Relaxed point defects in CuSbSe2 (Pnma)

Each is one defect in a periodic cell, named by the atoms that it adds and removes. Nearby atoms may have rearranged, and its site needn't be the most stable one. Unless it was free, the lattice is the bulk crystal's, which may come from another functional.

One Se vacancy (Cu16Sb16Se31, charge +2), relaxed in r2SCAN+rVV10:
63
Lattice="6.3465 -7.9378 0 6.3465 7.9378 0 0 0 14.9235" pbc="T T T"
Sb 10.941 -1.03 0.848
Sb 4.598 -4.915 0.854
Sb 4.629 -0.996 0.896
Sb 4.625 2.986 0.89
Se 7.184 -1.007 1.437
Se 7.182 2.99 1.423
Se 7.125 -4.846 1.498
Se 7.12 6.813 1.497
Cu 1.723 0.98 1.69
Cu 7.97 1.001 2.479
Se 3.914 0.995 2.602
Se 10.369 0.995 2.576
Se 3.977 4.96 2.643
Se 3.979 -2.969 2.652
Cu 7.94 -2.916 2.679
Cu 7.94 4.884 2.679
Se 7.085 0.994 4.741
Se 7.144 -2.963 4.934
Cu 4.755 -2.947 4.924
Cu 4.686 1 4.873
Cu 10.553 1.002 4.864
Cu 4.75 4.984 4.912
Se 7.141 4.956 4.93
Se 3.989 -0.978 6.043
Se 3.994 2.991 6.029
Se 3.99 -4.938 6.051
Se 10.334 -0.989 6.06
Sb 7.754 -0.895 6.539
Sb 7.76 2.888 6.534
Sb 7.895 -4.771 6.816
Sb 1.541 -1.174 6.813
Sb 11.275 0.998 8.293
Sb 4.977 -2.955 8.357
Sb 4.932 0.993 8.38
Sb 4.966 4.94 8.357
Se 8.674 4.981 8.837
Se 8.667 -2.993 8.852
Se 8.719 1.008 8.879
Se 2.395 0.99 8.986
Cu 7.91 -4.959 10.045
Cu 1.566 -1.011 10.035
Cu 7.937 -0.927 10.042
Cu 7.927 2.942 10.046
Se 5.514 -4.949 10.098
Se 5.55 -1.004 10.129
Se 11.863 -1.002 10.092
Se 5.542 2.99 10.13
Se 8.739 -4.903 12.303
Se 2.386 -1.046 12.296
Se 8.753 -1.026 12.279
Se 8.747 3.015 12.281
Cu 4.776 -4.991 12.398
Cu 4.768 -1.02 12.41
Cu 11.135 -0.997 12.393
Cu 4.774 2.953 12.414
Se 5.54 -2.996 13.504
Se 5.543 0.972 13.495
Se 11.908 0.979 13.491
Se 5.539 4.952 13.499
Sb 1.777 0.994 13.912
Sb 8.108 0.992 13.949
Sb 8.069 -2.974 14.129
Sb 8.069 4.963 14.124

One Cu vacancy (Cu15Sb16Se32, charge -1), loosely relaxed in r2SCAN+rVV10:
63
Lattice="6.3465 -7.9378 0 6.3465 7.9378 0 0 0 14.9235" pbc="T T T"
Sb 4.629 -4.93 0.841
Sb 10.973 -1.019 0.841
Sb 4.595 -0.937 0.932
Sb 4.595 2.928 0.934
Se 7.142 -4.997 1.387
Se 0.799 -0.959 1.395
Se 7.148 -0.977 1.462
Se 7.15 2.977 1.463
Cu 7.886 -3.005 2.509
Cu 7.927 4.997 2.513
Se 3.972 -2.968 2.632
Se 10.283 -2.98 2.622
Se 3.836 0.996 2.617
Cu 7.964 1.002 2.574
Se 10.346 0.996 2.598
Se 0.865 0.993 4.737
Se 7.144 -2.994 4.807
Cu 4.739 1.005 4.817
Se 7.129 0.994 4.831
Se 7.134 4.982 4.799
Cu 4.755 -2.953 4.906
Cu 11.161 0.992 4.872
Cu 4.737 4.948 4.89
Se 3.985 -4.963 5.999
Se 3.979 -0.967 6.027
Se 10.329 -0.988 6.001
Se 3.977 2.965 6.03
Sb 7.754 -5.013 6.547
Sb 1.408 -0.94 6.545
Sb 7.78 -1.003 6.571
Sb 7.778 2.992 6.569
Sb 4.913 -2.973 8.34
Sb 4.917 0.995 8.333
Sb 11.268 0.993 8.335
Sb 4.911 4.959 8.343
Se 8.717 -2.97 8.924
Se 2.371 0.991 8.915
Se 8.712 0.998 8.878
Se 8.718 4.955 8.922
Cu 7.964 -0.976 10.043
Cu 7.952 2.965 10.043
Se 5.564 -4.965 10.09
Cu 7.955 -4.964 10.054
Cu 1.613 -0.994 10.056
Se 5.57 -0.984 10.09
Se 5.558 2.973 10.1
Se 5.567 6.951 10.09
Se 8.719 -4.961 12.338
Se 2.386 -0.985 12.338
Se 8.729 -1.005 12.313
Se 8.727 2.995 12.311
Cu 4.766 -4.975 12.359
Cu 4.781 -0.979 12.361
Cu 11.115 -0.995 12.358
Cu 4.763 2.957 12.371
Se 5.525 -2.979 13.465
Se 5.551 0.992 13.499
Se 11.887 0.986 13.484
Se 5.524 4.956 13.47
Sb 8.123 0.994 13.992
Sb 8.037 -3.019 14.14
Sb 1.732 0.994 14.118
Sb 8.037 5.007 14.138

One Sb vacancy (Cu16Sb15Se32, charge -3), loosely relaxed in r2SCAN+rVV10:
63
Lattice="6.3465 -7.9378 0 6.3465 7.9378 0 0 0 14.9235" pbc="T T T"
Sb 4.669 -5.069 0.686
Sb 11.017 -0.872 0.683
Sb 4.592 -1.026 0.901
Sb 4.595 3.022 0.903
Se 7.167 -4.956 1.404
Se 0.824 -0.992 1.404
Se 7.137 -1 1.458
Se 7.143 2.991 1.467
Cu 7.883 -3.012 2.547
Cu 1.571 0.997 2.461
Cu 7.913 0.992 2.519
Cu 7.903 5.011 2.55
Se 3.954 -2.986 2.61
Se 10.282 -2.966 2.612
Se 3.951 0.993 2.619
Se 10.313 0.995 2.569
Se 7.132 -2.972 4.833
Se 0.803 0.992 4.789
Se 7.144 0.99 4.808
Se 7.121 4.951 4.828
Cu 4.733 -2.956 4.869
Cu 4.747 0.999 4.873
Cu 11.095 1.008 4.856
Cu 4.717 4.94 4.871
Se 3.979 -4.953 6.014
Se 3.979 -0.983 6.048
Se 10.328 -0.987 6.003
Se 3.976 2.967 6.058
Sb 7.765 -4.97 6.584
Sb 1.42 -0.991 6.583
Sb 7.782 -0.989 6.585
Sb 7.778 2.965 6.585
Sb 4.874 0.993 8.335
Sb 4.912 -2.999 8.384
Sb 11.299 0.99 8.395
Sb 4.916 4.986 8.387
Se 8.696 -2.997 8.872
Se 2.333 0.998 8.92
Se 8.73 0.978 8.892
Se 8.691 4.968 8.883
Cu 7.934 -1.013 10.017
Cu 7.937 2.962 10.018
Se 5.544 -0.994 10.101
Se 5.544 2.976 10.107
Se 5.575 -4.978 10.161
Cu 7.993 -4.93 10.16
Cu 1.661 -1.025 10.156
Se 5.584 6.962 10.164
Se 8.695 -1.019 12.281
Se 8.69 3.006 12.283
Cu 4.713 -5.118 12.441
Cu 4.746 -1.04 12.399
Se 2.384 -0.81 12.401
Cu 11.064 -0.82 12.443
Se 2.362 2.79 12.406
Cu 4.716 3.036 12.396
Se 5.565 -3.042 13.433
Se 5.535 1.004 13.443
Se 5.561 5.034 13.43
Se 5.666 -6.936 13.694
Sb 8.15 -3.184 13.935
Sb 8.149 5.174 13.936
Sb 8.063 0.991 13.989

One interstitial Se atom (Cu16Sb16Se33, charge -2), loosely relaxed in r2SCAN+rVV10:
65
Lattice="6.3465 -7.9378 0 6.3465 7.9378 0 0 0 14.9235" pbc="T T T"
Sb 4.864 3.068 0.924
Sb 10.913 -0.953 0.96
Sb 4.507 -0.866 0.97
Sb 4.537 -4.912 1.107
Se 7.124 6.883 1.401
Se 7.065 -0.9 1.485
Se 7.36 2.982 1.59
Cu 7.972 -3.038 1.891
Cu 1.592 0.99 2.176
Se 6.75 -4.967 2.398
Se 10.284 -2.947 2.671
Cu 7.85 0.932 2.741
Se 3.927 1.115 2.699
Cu 7.884 5.066 2.691
Se 3.907 -2.82 2.752
Se 10.222 0.898 2.765
Se 0.874 0.903 4.84
Se 7.266 -2.914 4.871
Se 7.082 4.921 4.899
Cu 4.688 4.964 4.945
Cu 4.875 -2.946 4.953
Cu 11.169 0.947 4.964
Cu 4.682 0.997 4.978
Se 7.083 0.973 4.968
Se 4.054 -4.958 6.035
Se 3.98 -1.027 6.076
Se 10.332 -0.989 6.142
Se 3.948 2.988 6.124
Sb 7.71 -4.989 6.567
Sb 7.844 2.985 6.64
Sb 1.406 -0.996 6.656
Sb 7.755 -1.032 6.699
Sb 4.982 0.933 8.305
Sb 4.953 -2.979 8.386
Sb 11.303 0.929 8.377
Sb 4.971 4.97 8.371
Se 2.396 0.81 8.759
Se 2.42 -3.027 8.941
Se 8.762 1.028 8.88
Se 8.774 -2.905 8.993
Cu 7.916 -5.043 9.539
Se 5.653 2.951 10.05
Se 5.58 -4.977 10.12
Cu 1.637 -1.078 10.079
Cu 8.012 -0.874 10.13
Cu 8.036 2.951 10.107
Se 5.61 -0.988 10.172
Se 5.593 6.924 10.189
Se 2.612 2.366 11.763
Se 8.929 -0.789 12.339
Cu 4.838 2.969 12.311
Cu 4.796 -4.93 12.406
Sb 7.507 -3.175 12.403
Se 2.295 -0.956 12.356
Cu 4.68 -0.961 12.392
Se 8.734 2.883 12.365
Cu 11.302 -0.926 12.597
Se 5.559 0.985 13.533
Se 5.607 4.885 13.525
Se 5.642 -6.793 13.659
Se 5.193 -2.927 13.761
Sb 8.217 4.965 13.978
Sb 1.892 1.368 14.11
Sb 8.079 0.9 14.244
Se 8.607 -3.824 14.628

One interstitial Se atom (Cu16Sb16Se33, charge -1, atomic moments summing to 0.8 μB), loosely relaxed in r2SCAN+rVV10:
65
Lattice="6.3465 -7.9378 0 6.3465 7.9378 0 0 0 14.9235" pbc="T T T"
Sb 10.921 -0.94 0.949
Sb 4.85 3.062 0.923
Sb 4.536 -0.875 0.965
Sb 4.525 -4.917 1.106
Se 7.108 -0.886 1.447
Se 7.127 6.874 1.413
Se 7.344 2.986 1.581
Cu 7.973 -3.029 1.911
Cu 1.623 0.962 2.194
Se 6.776 -4.995 2.354
Se 10.306 -2.943 2.667
Se 3.921 -2.83 2.749
Cu 7.865 0.945 2.738
Se 3.955 1.113 2.698
Cu 7.901 5.049 2.691
Se 10.238 0.909 2.774
Se 0.875 0.905 4.849
Se 7.252 -2.918 4.855
Se 7.099 4.931 4.906
Cu 4.865 -2.957 4.959
Cu 11.174 0.947 4.977
Cu 4.693 0.984 4.981
Se 7.091 0.983 4.962
Cu 4.709 4.942 4.951
Se 4.051 -4.96 6.043
Se 3.989 -1.028 6.089
Se 10.337 -1.003 6.122
Se 3.96 2.976 6.125
Sb 7.725 -4.977 6.556
Sb 7.843 2.988 6.646
Sb 1.42 -0.993 6.657
Sb 7.764 -1.028 6.676
Sb 4.978 0.944 8.321
Sb 4.954 -2.981 8.391
Sb 11.295 0.934 8.369
Sb 4.963 4.96 8.363
Se 2.397 0.837 8.781
Se 8.751 1.013 8.871
Se 2.42 -3.011 8.952
Se 8.766 -2.91 8.98
Cu 7.933 -5.037 9.607
Se 5.583 -4.983 10.124
Cu 1.612 -1.052 10.067
Cu 8.009 -0.891 10.125
Cu 8.03 2.948 10.076
Se 5.645 2.957 10.059
Se 5.605 -0.988 10.173
Se 5.577 6.924 10.166
Se 2.61 2.443 11.833
Se 2.303 -0.958 12.343
Se 8.917 -0.797 12.337
Se 8.737 2.91 12.337
Cu 4.848 2.99 12.327
Cu 4.803 -4.927 12.403
Sb 7.437 -3.139 12.448
Cu 4.692 -0.952 12.396
Cu 11.293 -0.919 12.546
Se 5.559 0.996 13.535
Se 5.593 4.914 13.53
Se 5.619 -6.814 13.648
Se 5.143 -2.927 13.791
Sb 8.186 4.961 13.995
Sb 1.862 1.237 14.078
Sb 8.104 0.947 14.192
Se 8.551 -3.88 14.672

One interstitial Cu atom (Cu17Sb16Se32, charge +1), relaxed in r2SCAN+rVV10:
65
Lattice="6.3465 -7.9378 0 6.3465 7.9378 0 0 0 14.9235" pbc="T T T"
Sb 4.603 -4.962 0.842
Sb 4.602 2.974 0.842
Sb 4.534 -0.992 0.891
Sb 10.927 -0.995 0.892
Se 7.151 -4.993 1.393
Se 7.122 -0.994 1.408
Se 7.152 2.999 1.392
Se 7.134 6.936 1.433
Cu 7.922 -3.034 2.514
Cu 7.923 1.048 2.523
Se 3.941 -2.985 2.622
Cu 1.544 0.977 2.564
Se 3.935 0.998 2.623
Se 10.31 1.01 2.63
Se 3.964 4.943 2.633
Cu 7.896 4.962 2.57
Cu 7.272 -0.989 3.835
Se 7.135 -6.928 4.847
Se 7.119 -3.127 4.846
Se 7.1 1.142 4.847
Cu 4.741 -2.951 4.877
Cu 4.72 0.968 4.883
Cu 11.091 1.003 4.906
Se 7.137 4.935 4.852
Cu 4.747 4.975 4.912
Se 3.978 -0.999 6.037
Se 10.319 -0.982 6.018
Se 4.021 -4.936 6.059
Se 4.017 2.963 6.052
Sb 1.399 -0.997 6.485
Sb 7.767 -0.995 6.557
Sb 7.885 -5.092 6.78
Sb 7.887 3.092 6.789
Sb 4.968 -2.973 8.326
Sb 4.961 0.987 8.327
Sb 11.272 0.976 8.344
Sb 4.925 4.976 8.338
Se 2.402 -2.998 8.895
Se 8.719 -2.971 8.882
Se 2.396 1.005 8.898
Se 8.718 0.98 8.897
Cu 7.967 -4.952 10.029
Cu 1.585 -1.004 9.988
Cu 7.93 -1.006 10.022
Cu 7.959 2.965 10.031
Se 5.579 -4.963 10.073
Se 5.548 -0.994 10.102
Se 5.572 2.98 10.071
Se 5.559 6.941 10.103
Cu 4.806 -4.951 12.343
Se 2.387 -0.993 12.26
Se 8.742 -0.993 12.269
Se 2.413 2.963 12.287
Cu 4.803 2.967 12.343
Se 8.761 2.995 12.287
Cu 4.772 -1.006 12.378
Cu 11.122 -1.011 12.384
Se 5.556 -2.979 13.493
Se 5.55 0.986 13.481
Se 11.882 0.993 13.471
Se 5.543 4.947 13.487
Sb 8.116 -3.006 13.993
Sb 1.736 0.975 14.034
Sb 8.112 1.023 13.989
Sb 8.088 4.979 14.041

One interstitial Sb atom (Cu16Sb17Se32, charge +3), loosely relaxed in r2SCAN+rVV10:
65
Lattice="6.3465 -7.9378 0 6.3465 7.9378 0 0 0 14.9235" pbc="T T T"
Sb 4.628 -4.803 0.716
Sb 10.979 -0.989 0.73
Sb 4.622 2.831 0.721
Sb 4.476 -0.984 0.925
Se 7.136 -4.98 1.357
Se 7.064 -1.002 1.365
Se 7.131 2.985 1.354
Se 7.134 6.932 1.394
Cu 7.828 -3.054 2.544
Cu 1.52 0.985 2.51
Cu 7.814 1.056 2.531
Se 10.301 1.069 2.53
Se 3.959 4.888 2.532
Cu 7.871 4.945 2.519
Se 3.912 -2.984 2.608
Se 3.906 1.006 2.609
Sb 8.848 -0.979 3.923
Se 7.102 -6.962 4.782
Cu 11.045 0.965 4.836
Se 7.071 4.985 4.783
Cu 4.681 -2.969 4.879
Se 7.074 -2.981 4.929
Cu 4.681 1.001 4.876
Se 7.076 1.004 4.925
Cu 4.663 4.993 4.852
Se 3.948 -0.985 6.012
Se 3.973 2.988 6.014
Se 10.321 2.964 6.002
Se 10.394 -0.985 6.27
Sb 7.776 -5.042 6.547
Sb 1.393 -0.99 6.533
Sb 7.776 3.074 6.548
Sb 7.845 -0.995 7.231
Sb 4.897 -2.982 8.3
Sb 4.895 0.993 8.305
Sb 11.317 1.027 8.429
Sb 4.968 4.925 8.427
Se 2.341 0.992 8.849
Se 8.691 4.947 8.839
Se 8.735 -3.02 8.977
Se 8.738 1.02 8.977
Cu 7.884 -5.047 10.05
Cu 1.606 -1.006 9.966
Cu 7.924 -1.002 10.043
Cu 7.897 3.046 10.044
Se 5.518 -4.928 10.13
Se 5.524 -0.994 10.091
Se 5.529 2.945 10.127
Se 5.577 6.943 10.118
Se 2.386 -0.997 12.242
Se 8.707 -0.995 12.306
Se 2.384 2.966 12.278
Se 8.734 2.981 12.276
Cu 4.772 -4.949 12.422
Cu 4.758 -1.006 12.351
Cu 11.092 -1.005 12.352
Cu 4.767 2.955 12.411
Se 5.542 -2.966 13.513
Se 5.534 0.972 13.504
Se 11.882 0.972 13.469
Se 5.536 4.969 13.476
Sb 8.115 -3.016 14.031
Sb 1.743 0.956 14.004
Sb 8.106 1.02 14.027
Sb 8.093 4.984 14

Se in place of one Cu atom (Cu15Sb16Se33, charge +1), relaxed in r2SCAN+rVV10:
64
Lattice="6.3465 -7.9378 0 6.3465 7.9378 0 0 0 14.9235" pbc="T T T"
Sb 4.469 -4.948 0.772
Sb 4.562 -1.029 0.848
Sb 10.839 -1.007 0.819
Sb 4.612 3.072 0.761
Se 7.01 -4.807 1.228
Se 7.024 6.931 1.306
Se 7.107 -0.984 1.381
Se 7.118 3.024 1.393
Cu 7.823 -2.941 2.542
Cu 7.822 1.008 2.507
Cu 7.825 5.02 2.52
Se 3.878 -3.004 2.578
Se 10.232 -2.967 2.59
Se 10.23 1.009 2.579
Se 4.464 0.949 2.781
Se 2.123 1.517 2.985
Cu 4.767 -3.045 4.802
Se 7.155 -3.025 4.841
Se 7.185 0.938 4.843
Cu 11.114 0.969 4.776
Se 7.152 4.886 4.843
Cu 4.759 4.97 4.845
Se 0.813 0.913 5.018
Cu 4.826 0.954 5.251
Se 4.064 -5.008 6.021
Se 3.989 -1.126 6.04
Se 10.405 -0.989 6.01
Se 3.977 3.024 6.045
Sb 7.854 -1.049 6.562
Sb 7.857 2.867 6.568
Sb 7.804 -4.953 6.707
Sb 1.485 -1.233 6.737
Sb 4.956 -2.97 8.315
Sb 4.956 4.935 8.323
Sb 4.945 0.99 8.364
Sb 11.297 0.983 8.369
Se 2.388 -2.978 8.898
Se 8.744 -2.994 8.883
Se 2.385 0.98 8.885
Se 8.733 0.995 8.868
Cu 7.946 -0.997 9.949
Cu 7.942 -4.986 10.018
Cu 7.947 2.944 10.012
Se 5.553 -4.956 10.091
Cu 1.617 -0.992 10.054
Se 5.562 -1.002 10.087
Se 5.566 2.966 10.095
Se 5.575 6.904 10.097
Se 8.702 -0.958 12.217
Se 8.68 -4.951 12.302
Cu 4.697 -0.959 12.331
Cu 11.082 -1.013 12.345
Cu 4.726 2.942 12.337
Se 8.688 3.048 12.278
Cu 4.724 -4.962 12.355
Se 2.311 -0.962 12.35
Se 5.461 -2.935 13.436
Se 5.503 0.989 13.483
Se 11.827 0.985 13.452
Se 5.442 4.913 13.506
Sb 8.082 1.039 13.927
Sb 8.02 -2.917 13.998
Sb 1.672 1.028 14.092
Sb 7.987 5.033 14.173

Se in place of one Sb atom (Cu16Sb15Se33, charge +1), loosely relaxed in r2SCAN+rVV10:
64
Lattice="6.3465 -7.9378 0 6.3465 7.9378 0 0 0 14.9235" pbc="T T T"
Sb 4.631 -4.961 0.934
Sb 4.601 -0.975 0.888
Sb 10.98 -0.992 0.941
Sb 4.596 2.967 0.888
Se 7.189 -4.977 1.394
Se 0.848 -0.97 1.399
Se 7.165 -1.001 1.431
Se 7.163 2.998 1.422
Cu 7.936 1.006 2.54
Se 3.975 -2.974 2.637
Cu 7.896 -3.002 2.566
Se 10.297 -2.979 2.642
Cu 1.6 1.001 2.565
Se 3.988 0.994 2.643
Cu 7.928 4.994 2.552
Se 10.318 0.994 2.674
Se 7.135 -6.946 4.811
Se 7.13 -2.977 4.834
Se 7.145 0.99 4.824
Se 7.136 4.957 4.819
Cu 4.745 -2.962 4.91
Cu 4.758 1.012 4.923
Cu 11.095 1.011 4.944
Cu 4.748 4.983 4.909
Se 3.983 -0.98 6.015
Se 3.984 2.993 6.015
Se 3.988 -4.941 6.056
Se 10.334 -0.985 6.054
Sb 7.782 -4.966 6.56
Sb 1.434 -0.996 6.557
Sb 7.779 -0.991 6.574
Sb 7.781 2.97 6.574
Sb 4.917 -2.961 8.349
Sb 4.913 0.989 8.35
Sb 11.276 0.989 8.32
Sb 4.921 4.939 8.349
Se 2.371 -2.963 8.92
Se 8.72 -3.01 8.909
Se 2.361 0.994 8.866
Se 8.728 0.978 8.879
Cu 7.95 -1.008 9.974
Cu 7.95 2.956 9.975
Se 5.563 -4.961 10.08
Cu 7.961 -4.981 10.059
Cu 1.635 -0.974 10.06
Se 5.556 -0.987 10.109
Se 5.555 2.959 10.114
Se 5.582 6.938 10.079
Cu 4.73 -4.971 12.317
Se 2.435 -0.966 12.289
Se 8.696 -1.03 12.276
Cu 11.082 -0.99 12.313
Se 2.408 2.949 12.287
Se 8.692 3.009 12.277
Cu 4.811 -0.957 12.397
Cu 4.78 2.936 12.395
Se 11.829 0.99 13.426
Se 5.511 -2.996 13.486
Se 5.577 0.996 13.542
Se 5.507 4.971 13.481
Se 1.551 0.985 13.661
Sb 8.155 0.988 13.992
Sb 8.027 -2.981 14.136
Sb 8.027 4.964 14.132

Cu in place of one Se atom (Cu17Sb16Se31, charge +1), loosely relaxed in r2SCAN+rVV10:
64
Lattice="6.3465 -7.9378 0 6.3465 7.9378 0 0 0 14.9235" pbc="T T T"
Sb 4.604 -4.961 0.876
Sb 4.591 -1.032 0.87
Sb 10.948 -0.989 0.874
Sb 4.591 3.019 0.872
Se 7.136 -0.954 1.436
Se 7.136 2.96 1.434
Se 7.122 -4.913 1.527
Se 7.116 6.904 1.516
Cu 1.615 0.991 2.31
Se 3.93 -2.994 2.622
Se 10.283 -2.952 2.622
Cu 7.894 -2.9 2.581
Cu 7.926 1.007 2.614
Se 10.33 0.994 2.619
Cu 7.887 4.909 2.587
Se 3.954 0.993 2.68
Cu 2.432 0.984 4.75
Se 7.142 -2.963 4.844
Se 7.134 4.954 4.85
Cu 4.753 -2.918 4.871
Se 7.265 0.993 4.922
Cu 10.609 0.989 4.916
Cu 4.746 4.901 4.874
Cu 4.934 0.991 4.978
Se 3.925 -0.986 5.997
Se 3.927 2.963 6.001
Se 4.061 -4.918 6.063
Se 10.408 -1.038 6.067
Sb 7.665 -5.171 6.295
Sb 1.314 -0.78 6.305
Sb 7.857 -1.063 6.667
Sb 7.858 3.054 6.669
Sb 4.903 -2.955 8.388
Sb 4.944 0.995 8.386
Sb 11.252 0.993 8.378
Sb 4.905 4.942 8.391
Se 2.366 0.994 8.808
Se 8.701 -2.993 8.897
Se 8.704 0.993 8.939
Se 8.699 4.983 8.904
Cu 7.966 -5.022 9.995
Cu 1.617 -0.927 10.002
Se 5.587 -4.95 10.102
Se 5.577 -0.993 10.127
Cu 7.979 -1.034 10.051
Se 5.58 2.98 10.134
Cu 7.982 3.014 10.057
Se 5.584 6.94 10.108
Se 8.728 -4.942 12.28
Se 2.383 -1.007 12.282
Se 8.73 -0.986 12.319
Se 8.734 2.975 12.322
Cu 4.775 -4.969 12.366
Cu 4.773 -0.998 12.383
Cu 11.117 -1.013 12.375
Cu 4.77 2.946 12.393
Se 5.52 -2.982 13.519
Se 5.533 0.977 13.516
Se 11.9 0.983 13.483
Se 5.52 4.943 13.519
Sb 1.76 0.994 13.991
Sb 8.078 -2.963 14.062
Sb 8.082 0.995 14.066
Sb 8.078 4.952 14.061

Cu in place of one Se atom (Cu17Sb16Se31, charge -1), loosely relaxed in r2SCAN+rVV10:
64
Lattice="6.3465 -7.9378 0 6.3465 7.9378 0 0 0 14.9235" pbc="T T T"
Sb 4.591 -4.962 0.92
Sb 4.617 -0.98 0.896
Sb 10.944 -0.991 0.922
Sb 4.616 2.967 0.897
Se 7.173 -0.903 1.439
Se 7.176 2.903 1.437
Se 7.11 -4.876 1.565
Se 7.125 6.88 1.567
Cu 1.691 1.01 2.134
Se 10.284 -2.977 2.649
Cu 7.903 -2.861 2.575
Cu 7.925 4.861 2.572
Se 3.957 -2.975 2.654
Se 3.975 0.991 2.698
Se 10.343 0.992 2.726
Cu 7.931 1.003 2.766
Cu 0.854 1.002 4.481
Se 7.079 -2.725 4.812
Se 7.064 4.713 4.8
Cu 4.672 4.867 4.946
Cu 4.695 -2.874 4.95
Se 7.117 0.992 4.998
Cu 11.034 0.992 4.969
Cu 4.715 0.98 5.057
Se 3.758 -0.986 6.015
Se 3.764 2.958 6.007
Sb 7.45 -5.016 6.08
Se 4.041 -4.929 6.08
Se 10.385 -1.022 6.085
Sb 1.1 -0.93 6.071
Sb 7.832 -1.016 6.72
Sb 7.831 3.008 6.717
Sb 4.926 -2.917 8.347
Sb 4.804 0.986 8.295
Sb 4.924 4.898 8.348
Sb 11.356 0.987 8.376
Se 2.414 -2.981 8.948
Se 8.757 -2.988 8.941
Se 2.312 0.997 8.862
Se 8.812 0.988 8.976
Cu 7.949 -4.987 9.969
Cu 1.641 -0.971 9.971
Cu 8.03 -1.015 10.046
Cu 8.015 2.98 10.046
Se 5.579 -4.921 10.088
Se 5.629 -0.943 10.087
Se 5.616 2.924 10.086
Se 5.611 6.904 10.09
Se 2.419 3.007 12.246
Se 2.423 -1.022 12.257
Cu 4.816 -0.987 12.335
Se 8.742 -0.996 12.336
Cu 11.137 -0.997 12.349
Cu 4.814 2.987 12.337
Se 8.745 2.979 12.332
Cu 4.792 -4.951 12.352
Se 5.573 -6.944 13.485
Se 5.544 -2.97 13.523
Se 5.55 1 13.509
Se 5.546 4.967 13.526
Sb 1.792 0.995 13.94
Sb 8.096 -2.986 14.071
Sb 8.106 0.994 14.09
Sb 8.097 4.968 14.072

Cu in place of one Se atom (Cu17Sb16Se31, charge -3), loosely relaxed in r2SCAN+rVV10:
64
Lattice="6.3465 -7.9378 0 6.3465 7.9378 0 0 0 14.9235" pbc="T T T"
Sb 4.484 -1.47 0.627
Sb 10.803 -1.452 0.614
Sb 4.545 -5.346 0.965
Sb 4.548 2.603 0.992
Se 7.228 -0.969 1.355
Se 7.147 6.799 1.446
Se 7.145 2.824 1.472
Se 7.085 -4.966 1.565
Cu 1.75 0.929 1.941
Cu 7.938 -2.932 2.509
Cu 7.948 4.823 2.517
Se 3.978 -3.214 2.618
Se 3.961 4.737 2.619
Se 10.413 0.715 2.717
Cu 8.033 0.969 2.71
Se 3.951 0.737 2.802
Cu 2.066 1.062 4.413
Se 7.157 -2.811 4.771
Se 7.139 4.809 4.765
Cu 4.765 -2.906 4.862
Cu 4.743 4.905 4.877
Se 7.145 0.968 4.959
Cu 10.716 1.052 4.978
Cu 4.732 1.026 5.121
Sb 1.288 -0.794 5.973
Sb 7.6 -5.116 6.051
Se 4.113 -4.886 6.141
Se 3.915 -1.047 6.103
Se 10.448 -1.022 6.085
Se 3.897 3.044 6.133
Sb 7.87 -1.07 6.704
Sb 7.856 2.999 6.658
Sb 4.911 -2.765 8.375
Sb 4.886 1.127 8.375
Sb 11.361 1.113 8.43
Sb 4.958 5.004 8.399
Se 2.341 1.027 8.813
Se 2.381 -2.916 8.941
Se 8.775 1.033 8.946
Se 8.761 -2.934 8.961
Cu 7.955 -4.98 9.952
Cu 1.604 -0.895 9.964
Cu 8.004 3.027 10.041
Cu 7.991 -0.961 10.061
Se 5.593 -4.868 10.154
Se 5.601 -0.869 10.18
Se 11.931 -0.921 10.165
Se 5.614 3.029 10.189
Se 8.695 -4.758 12.242
Se 2.37 -0.861 12.293
Se 8.716 -0.826 12.347
Se 8.699 3.134 12.322
Cu 4.705 -5.07 12.392
Cu 4.765 -0.98 12.432
Cu 11.108 -0.986 12.427
Cu 4.699 2.918 12.419
Se 5.564 1.018 13.537
Se 5.597 -6.931 13.555
Se 5.43 -3.006 13.575
Se 5.436 4.939 13.578
Sb 1.866 1.25 13.905
Sb 8.166 1.265 14.056
Sb 8.163 -2.612 14.304
Sb 8.176 5.319 14.316

Cu in place of one Se atom (Cu17Sb16Se31, charge -4, atomic moments summing to 0.6 μB), loosely relaxed in r2SCAN+rVV10:
64
Lattice="6.3465 -7.9378 0 6.3465 7.9378 0 0 0 14.9235" pbc="T T T"
Sb 4.483 -1.496 0.623
Sb 10.817 -1.461 0.653
Sb 4.546 -5.377 0.982
Sb 4.529 2.587 1.008
Se 7.242 -0.963 1.384
Se 7.144 2.822 1.452
Se 7.159 6.757 1.465
Se 7.091 -4.973 1.554
Cu 1.711 0.908 1.971
Cu 7.936 -2.936 2.534
Cu 7.985 4.776 2.543
Se 4.008 -3.233 2.633
Cu 8.072 1.019 2.717
Se 3.962 4.72 2.657
Se 3.92 0.711 2.814
Se 10.442 0.724 2.772
Cu 2.057 1.041 4.444
Se 7.161 -2.872 4.794
Se 7.179 4.764 4.786
Cu 4.77 -2.929 4.88
Se 7.144 0.915 4.936
Cu 4.808 4.912 4.908
Cu 11.071 1.021 5.017
Cu 4.726 1.011 5.117
Sb 1.234 -0.836 5.963
Sb 7.487 -5.19 6.091
Se 4.164 -4.949 6.149
Se 3.912 -1.064 6.091
Se 10.483 -1.03 6.088
Se 3.934 3.031 6.155
Sb 7.852 -1.127 6.712
Sb 7.767 2.882 6.712
Sb 4.906 -2.664 8.339
Sb 4.86 1.297 8.261
Sb 11.367 1.233 8.374
Sb 5.034 5.134 8.407
Se 2.309 1.051 8.815
Se 2.355 -2.893 8.906
Se 8.802 -2.908 8.934
Se 8.761 1.043 8.934
Cu 7.979 -4.934 9.945
Cu 7.957 -0.983 10.045
Cu 1.598 -0.892 9.962
Cu 7.964 3.054 9.988
Se 5.603 -4.801 10.134
Se 11.915 -0.855 10.186
Se 5.575 -0.831 10.157
Se 5.579 3.093 10.18
Se 8.662 -4.752 12.247
Cu 4.694 -5.08 12.331
Se 2.366 -0.871 12.29
Se 8.684 -0.832 12.336
Se 8.689 3.132 12.282
Cu 4.768 -1.014 12.414
Cu 11.066 -0.963 12.426
Cu 4.661 2.915 12.409
Se 5.543 1.017 13.526
Se 5.569 -6.925 13.557
Se 5.431 -3.023 13.583
Se 5.411 4.948 13.573
Sb 1.848 1.24 13.907
Sb 8.157 1.27 14.03
Sb 8.151 -2.602 14.324
Sb 8.172 5.298 14.303
